Relaxed crystal structures

La7Au3 (P63mc), relaxed in r2SCAN:
{"group": "P6_3mc", "cell": {"a": 10.604, "c": 6.673}, "sites": [["La", "2b", "1/3", "2/3", 0], ["La", "6c", 0.1272, 0.8728, 0.1834], ["La", "6c", 0.4626, 0.5374, 0.4831], ["Au", "6c", 0.19, 0.81, 0.7495]]}
